Relaxed point defects in Ga2Mg3Se6 (C2)

Each is one defect in a periodic cell, named by the atoms that it adds and removes. Nearby atoms may have rearranged, and its site needn't be the most stable one. Unless it was free, the lattice is the bulk crystal's, which may come from another functional.

One Mg vacancy (Ga12Mg17Se36, net moment 2 μB), relaxed in r2SCAN+rVV10:
65
Lattice="8.8686 8.2721 0.0183 8.8686 -8.2721 0.0183 23.6877 0 -11.4905" pbc="T T T"
Mg 26.641 -2.569 -11.481
Ga 26.695 2.628 -11.461
Ga 32.567 2.61 -11.459
Ga 38.439 2.627 -11.455
Mg 32.496 -2.752 -11.345
Se 36.95 1.211 -10.181
Se 31.132 1.23 -10.117
Se 28.131 4.086 -10.13
Se 33.982 4.088 -10.115
Se 31.006 -4.424 -9.987
Se 34.043 -1.269 -9.994
Se 28.127 -1.178 -9.99
Se 22.266 -1.143 -10.05
Se 25.25 1.529 -9.85
Ga 20.682 0.01 -8.689
Mg 26.616 -5.662 -8.611
Mg 23.678 -2.654 -8.606
Mg 29.599 -2.744 -8.631
Ga 32.547 -0.066 -8.587
Mg 29.609 2.61 -8.582
Mg 26.626 5.528 -8.562
Ga 26.674 0.01 -8.522
Se 22.106 1.529 -7.361
Se 31.05 -1.269 -7.18
Se 19.229 -1.178 -7.222
Se 25.091 -1.143 -7.162
Se 25.219 3.848 -7.206
Se 22.243 -4.184 -7.078
Se 16.224 1.23 -7.095
Se 19.225 4.086 -7.081
Se 28.144 1.211 -6.994
Ga 14.789 2.61 -5.753
Ga 20.662 2.628 -5.751
Mg 23.729 5.52 -5.848
Mg 20.715 -2.569 -5.73
Mg 26.587 -2.565 -5.7
Ga 26.655 2.627 -5.72
Se 19.208 -4.175 -4.356
Se 13.338 1.228 -4.43
Se 19.248 1.244 -4.392
Se 22.138 4.029 -4.403
Se 16.198 4.073 -4.39
Se 16.277 -1.278 -4.322
Se 22.215 -1.094 -4.307
Se 25.248 1.243 -4.315
Se 10.382 -1.226 -4.25
Mg 14.816 -5.637 -2.86
Mg 11.834 -2.736 -2.86
Ga 14.773 -0.054 -2.92
Mg 11.834 2.606 -2.86
Mg 14.772 5.63 -2.879
Mg 17.765 -2.642 -2.824
Ga 8.895 -0.054 -2.8
Ga 20.703 0.045 -2.842
Mg 17.721 2.635 -2.843
Se 13.286 -1.226 -1.471
Se 7.391 -1.278 -1.399
Se 19.191 -1.094 -1.378
Se 16.158 1.243 -1.369
Se 10.399 -4.244 -1.299
Se 4.421 1.244 -1.329
Se 10.33 1.228 -1.291
Se 7.471 4.073 -1.331
Se 13.329 4.097 -1.347
Mg 14.819 -2.565 0.015
